Relaxed crystal structures

PbO2 (Pbca), relaxed in r2SCAN:
{"group": "Pbca", "cell": {"a": 10.498, "b": 5.418, "c": 5.343}, "sites": [["Pb", "8c", 0.8823, 0.0279, 0.2694], ["O", "8c", 0.7937, 0.3755, 0.1439], ["O", "8c", 0.979, 0.7414, 0.5087]]}

PbO2 (P2/m), relaxed in r2SCAN:
{"group": "P2/m", "cell": {"a": 11.265, "b": 3.335, "c": 11.299, "beta": 93.16}, "sites": [["Pb", "2m", 0.4186, 0, 0.7998], ["Pb", "2m", 0.2006, 0, 0.3806], ["Pb", "2n", 0.281, 0.5, 0.078], ["Pb", "2n", 0.8839, 0.5, 0.3205], ["Pb", "1h", 0.5, 0.5, 0.5], ["O", "2n", 0.4349, 0.5, 0.6765], ["O", "2n", 0.3726, 0.5, 0.9081], ["O", "2n", 0.2225, 0.5, 0.268], ["O", "2n", 0.1566, 0.5, 0.4983], ["O", "2m", 0.3991, 0, 0.141], ["O", "2m", 0.1755, 0, 0.0327], ["O", "2m", 0.0067, 0, 0.3268], ["O", "2m", 0.7758, 0, 0.2637], ["O", "2m", 0.6172, 0, 0.5472]]}

PbO2 (P2/m), relaxed in r2SCAN:
{"group": "P2/m", "cell": {"a": 7.097, "b": 3.327, "c": 20.876, "beta": 98.31}, "sites": [["Pb", "1a", 0, 0, 0], ["Pb", "2n", 0.839, 0.5, 0.1539], ["Pb", "2m", 0.3363, 0, 0.1581], ["Pb", "2m", 0.9188, 0, 0.3274], ["Pb", "2n", 0.4207, 0.5, 0.3283], ["Pb", "1f", 0, 0.5, 0.5], ["Pb", "1g", 0.5, 0, 0.5], ["O", "2n", 0.1686, 0.5, 0.0431], ["O", "2m", 0.8449, 0, 0.0892], ["O", "2m", 0.8388, 0, 0.2211], ["O", "2n", 0.156, 0.5, 0.1757], ["O", "2n", 0.5197, 0.5, 0.1417], ["O", "2n", 0.1106, 0.5, 0.3213], ["O", "2n", 0.7305, 0.5, 0.3347], ["O", "2m", 0.4195, 0, 0.2619], ["O", "2m", 0.4336, 0, 0.3944], ["O", "2m", 0.9854, 0, 0.4333], ["O", "2n", 0.3096, 0.5, 0.5055]]}

PbO2 (P-1), relaxed in r2SCAN:
{"group": "P-1", "cell": {"a": 7.075, "b": 3.363, "c": 20.523, "alpha": 85.51, "beta": 99.48, "gamma": 88.08}, "sites": [["Pb", "1a", 0, 0, 0], ["Pb", "2i", 0.8192, 0.6419, 0.1486], ["Pb", "2i", 0.3182, 0.2007, 0.1495], ["Pb", "2i", 0.9079, 0.0928, 0.3244], ["Pb", "2i", 0.4091, 0.5963, 0.3244], ["Pb", "1g", 0, 0.5, 0.5], ["Pb", "1f", 0.5, 0, 0.5], ["O", "2i", 0.1815, 0.4, 0.0443], ["O", "2i", 0.8213, 0.1384, 0.0796], ["O", "2i", 0.8235, 0.1323, 0.216], ["O", "2i", 0.135, 0.6968, 0.1643], ["O", "2i", 0.5037, 0.6957, 0.1366], ["O", "2i", 0.0984, 0.5913, 0.318], ["O", "2i", 0.7201, 0.5944, 0.3312], ["O", "2i", 0.4002, 0.1313, 0.2572], ["O", "2i", 0.4273, 0.0604, 0.3922], ["O", "2i", 0.9809, 0.0342, 0.4323], ["O", "2i", 0.3099, 0.5019, 0.5054]]}

PbO2 (P-1), relaxed in PBEsol:
{"group": "P-1", "cell": {"a": 14.228, "b": 3.35, "c": 18.137, "alpha": 85.18, "beta": 113.02, "gamma": 88.78}, "sites": [["Pb", "1a", 0, 0, 0], ["Pb", "2i", 0.9618, 0.6019, 0.1774], ["Pb", "2i", 0.454, 0.6933, 0.1691], ["Pb", "2i", 0.2112, 0.2026, 0.1844], ["Pb", "2i", 0.7163, 0.1468, 0.1839], ["Pb", "2i", 0.0673, 0.0501, 0.3902], ["Pb", "2i", 0.567, 0.0625, 0.3875], ["Pb", "2i", 0.3228, 0.5596, 0.3978], ["Pb", "2i", 0.8209, 0.5515, 0.3968], ["O", "2i", 0.1043, 0.4113, 0.0563], ["O", "2i", 0.9348, 0.1133, 0.0933], ["O", "2i", 0.4218, 0.2332, 0.0927], ["O", "2i", 0.9781, 0.0862, 0.2591], ["O", "2i", 0.4984, 0.142, 0.2575], ["O", "2i", 0.1239, 0.6827, 0.204], ["O", "2i", 0.6156, 0.6685, 0.1691], ["O", "2i", 0.2965, 0.7101, 0.1689], ["O", "2i", 0.7968, 0.6432, 0.1574], ["O", "2i", 0.1602, 0.5508, 0.3839], ["O", "2i", 0.6634, 0.5598, 0.3834], ["O", "2i", 0.4795, 0.5596, 0.4026], ["O", "2i", 0.9755, 0.5484, 0.3997], ["O", "2i", 0.2939, 0.1057, 0.3155], ["O", "2i", 0.786, 0.0913, 0.3116], ["O", "2i", 0.351, 0.0147, 0.4797], ["O", "2i", 0.8568, 0.0126, 0.4778]]}

PbO2 (P-1), relaxed in r2SCAN:
{"group": "P-1", "cell": {"a": 14.216, "b": 3.346, "c": 18.097, "alpha": 85.06, "beta": 113.22, "gamma": 88.85}, "sites": [["Pb", "1a", 0, 0, 0], ["Pb", "2i", 0.9615, 0.6033, 0.1777], ["Pb", "2i", 0.4518, 0.6969, 0.1663], ["Pb", "2i", 0.2114, 0.2016, 0.1852], ["Pb", "2i", 0.7143, 0.1499, 0.182], ["Pb", "2i", 0.0678, 0.051, 0.3911], ["Pb", "2i", 0.5662, 0.0633, 0.3856], ["Pb", "2i", 0.3235, 0.5594, 0.399], ["Pb", "2i", 0.8204, 0.5522, 0.3955], ["O", "2i", 0.1044, 0.4058, 0.0565], ["O", "2i", 0.935, 0.1132, 0.0937], ["O", "2i", 0.418, 0.2378, 0.0901], ["O", "2i", 0.9805, 0.0886, 0.2597], ["O", "2i", 0.4995, 0.1431, 0.2555], ["O", "2i", 0.1231, 0.6816, 0.2027], ["O", "2i", 0.614, 0.6725, 0.167], ["O", "2i", 0.2973, 0.71, 0.1712], ["O", "2i", 0.7969, 0.6439, 0.1584], ["O", "2i", 0.1619, 0.5513, 0.3871], ["O", "2i", 0.6643, 0.5596, 0.3847], ["O", "2i", 0.4774, 0.5611, 0.3986], ["O", "2i", 0.9743, 0.5496, 0.3978], ["O", "2i", 0.2909, 0.1065, 0.3165], ["O", "2i", 0.7834, 0.0929, 0.3099], ["O", "2i", 0.3556, 0.0133, 0.4811], ["O", "2i", 0.8587, 0.0125, 0.4768]]}

PbO2 (P-1), relaxed in r2SCAN:
{"group": "P-1", "cell": {"a": 21.354, "b": 3.341, "c": 17.797, "alpha": 84.67, "beta": 114.28, "gamma": 89.21}, "sites": [["Pb", "1a", 0, 0, 0], ["Pb", "2i", 0.9734, 0.6034, 0.1775], ["Pb", "2i", 0.1412, 0.2055, 0.1894], ["Pb", "2i", 0.0464, 0.0501, 0.3953], ["Pb", "2i", 0.2186, 0.5602, 0.4078], ["Pb", "2i", 0.297, 0.711, 0.1615], ["Pb", "2i", 0.6276, 0.6845, 0.1453], ["Pb", "2i", 0.4692, 0.185, 0.1724], ["Pb", "2i", 0.804, 0.1481, 0.167], ["Pb", "2i", 0.3775, 0.0678, 0.3865], ["Pb", "2i", 0.7052, 0.064, 0.3704], ["Pb", "2i", 0.5462, 0.5575, 0.3923], ["Pb", "2i", 0.8768, 0.5521, 0.3863], ["O", "2i", 0.0701, 0.4079, 0.0578], ["O", "2i", 0.9554, 0.1161, 0.092], ["O", "2i", 0.9862, 0.0869, 0.261], ["O", "2i", 0.0815, 0.6843, 0.2053], ["O", "2i", 0.1988, 0.7149, 0.1773], ["O", "2i", 0.1104, 0.5511, 0.395], ["O", "2i", 0.9826, 0.5477, 0.3988], ["O", "2i", 0.1925, 0.1082, 0.3237], ["O", "2i", 0.2448, 0.0121, 0.4929], ["O", "2i", 0.2685, 0.2554, 0.0827], ["O", "2i", 0.6021, 0.2264, 0.0663], ["O", "2i", 0.3338, 0.1538, 0.253], ["O", "2i", 0.661, 0.1353, 0.2365], ["O", "2i", 0.4013, 0.7002, 0.1554], ["O", "2i", 0.736, 0.6694, 0.1479], ["O", "2i", 0.5258, 0.6883, 0.1542], ["O", "2i", 0.8619, 0.6433, 0.1502], ["O", "2i", 0.4445, 0.5614, 0.3926], ["O", "2i", 0.7713, 0.5597, 0.3724], ["O", "2i", 0.317, 0.5656, 0.397], ["O", "2i", 0.6426, 0.5643, 0.3762], ["O", "2i", 0.514, 0.1071, 0.3041], ["O", "2i", 0.8509, 0.0934, 0.2986], ["O", "2i", 0.5774, 0.0117, 0.4751], ["O", "2i", 0.9017, 0.0116, 0.4695]]}
